Relaxed structures: P6/mmm LaGa2(10-11) on Pm-3m SrZrO3(110)

2 cells of LaGa2(10-11) on 2 of SrZrO3(110), with [1-210] along [001]; the film is strained by +1.0% and −3.4% in the plane and +0.9% along its normal. The learned potential PET-MAD placed the film on the substrate, for up to three pairs of terminations. DFT then relaxed up to 6 Å on each side of the interface, with the rest of the substrate held and the rest of the film rigid, and the same atoms of each slab alone.

The interface (20 Ga, 10 La, 42 O, 14 Sr and 14 Zr atoms), relaxed in r2SCAN+rVV10:
100
Lattice="4.1398 0 0 0 11.7092 0 0 0 48" pbc="T T F"
O 2.075 4.827 7.381
O 2.075 10.681 7.381
O 0.002 2.68 8.089
O 0.002 8.534 8.089
Sr 0.002 0.119 8.238
Sr 0.002 5.974 8.238
Zr 2.072 3.133 8.293
Zr 2.072 8.988 8.293
O 2.071 1.164 9.452
O 2.071 7.019 9.452
O 2.069 4.005 10.052
O 2.069 9.86 10.052
Zr 2.07 0.033 11.13
Zr 2.07 5.888 11.13
O 0.001 5.761 11.171
O 0.001 11.615 11.171
Sr 0 3.079 11.336
Sr 0 8.934 11.336
O 2.07 1.464 12.646
O 2.07 4.391 12.646
O 2.07 7.318 12.646
O 2.07 10.245 12.646
Sr 0 0 14.11
O 0 2.927 14.11
Zr 2.07 2.927 14.11
Sr 0 5.855 14.11
O 0 8.782 14.11
Zr 2.07 8.782 14.11
O 2.07 1.464 15.573
O 2.07 4.391 15.573
O 2.07 7.318 15.573
O 2.07 10.245 15.573
O 0 0 17.037
Zr 2.07 0 17.037
Sr 0 2.927 17.037
O 0 5.855 17.037
Zr 2.07 5.855 17.037
Sr 0 8.782 17.037
O 2.07 1.464 18.501
O 2.07 4.391 18.501
O 2.07 7.318 18.501
O 2.07 10.245 18.501
Sr 0 0 19.964
O 0 2.927 19.964
Zr 2.07 2.927 19.964
Sr 0 5.855 19.964
O 0 8.782 19.964
Zr 2.07 8.782 19.964
O 2.07 1.464 21.428
O 2.07 4.391 21.428
O 2.07 7.318 21.428
O 2.07 10.245 21.428
Sr 0.001 3.107 22.715
O 0 5.909 22.828
Sr 4.139 8.857 22.759
Zr 2.07 5.863 22.948
O 0 11.636 22.895
Zr 2.07 11.68 22.911
O 2.071 4.021 23.95
O 2.069 9.842 24.073
O 2.07 0.896 24.746
O 2.069 6.896 24.74
O 0.001 2.709 25.215
Zr 2.071 2.865 25.56
Sr 0.001 11.68 25.692
Zr 2.068 8.752 25.798
O 4.138 8.743 25.904
Sr 4.139 5.804 26.04
O 2.068 4.431 26.79
O 2.069 10.273 27.134
Ga 2.066 7.222 28.528
Ga 4.134 1.616 28.567
La 4.135 9.689 28.575
La 2.065 3.881 29.034
Ga 2.064 0.648 29.504
Ga 4.136 6.424 29.531
Ga 2.065 10.503 31.189
Ga 4.136 4.832 31.467
La 4.134 1.381 31.841
La 2.065 7.28 31.846
Ga 4.135 9.848 32.319
Ga 2.066 3.966 32.38
Ga 2.065 2.381 34.231
Ga 4.135 8.236 34.231
La 4.135 4.903 34.718
La 2.065 10.758 34.718
Ga 4.134 1.568 35.207
Ga 2.064 7.423 35.207
Ga 2.063 5.841 37.113
Ga 4.133 11.696 37.113
La 2.073 2.522 37.486
La 0.003 8.376 37.486
Ga 4.133 5.048 38.134
Ga 2.063 10.902 38.134
Ga 4.137 3.299 39.977
Ga 2.067 9.154 39.977
La 2.066 5.797 40.423
La 4.136 11.652 40.423
Ga 2.067 2.195 40.681
Ga 4.137 8.05 40.681

The strained slab of P6/mmm LaGa2(10-11) alone (20 Ga and 10 La atoms), relaxed in r2SCAN+rVV10:
30
Lattice="4.1398 0 0 0 11.7092 0 0 0 25.6" pbc="T T F"
Ga 4.134 1.556 6.752
Ga 2.064 7.41 6.752
La 2.064 3.841 7.019
La 4.134 9.696 7.019
Ga 2.064 0.518 7.554
Ga 4.134 6.373 7.554
Ga 4.134 4.639 9.379
Ga 2.064 10.494 9.379
La 4.134 1.33 9.957
La 2.064 7.184 9.957
Ga 2.064 3.912 10.43
Ga 4.134 9.766 10.43
Ga 2.064 2.309 12.312
Ga 4.134 8.164 12.312
La 4.134 4.831 12.8
La 2.064 10.685 12.8
Ga 4.133 1.496 13.289
Ga 2.063 7.351 13.289
Ga 2.062 5.769 15.195
Ga 4.132 11.624 15.195
La 2.072 2.449 15.568
La 0.002 8.304 15.568
Ga 4.131 4.975 16.215
Ga 2.062 10.83 16.215
Ga 4.136 3.227 18.059
Ga 2.066 9.081 18.059
La 2.065 5.725 18.505
La 4.135 11.579 18.505
Ga 2.066 2.123 18.762
Ga 4.136 7.977 18.762
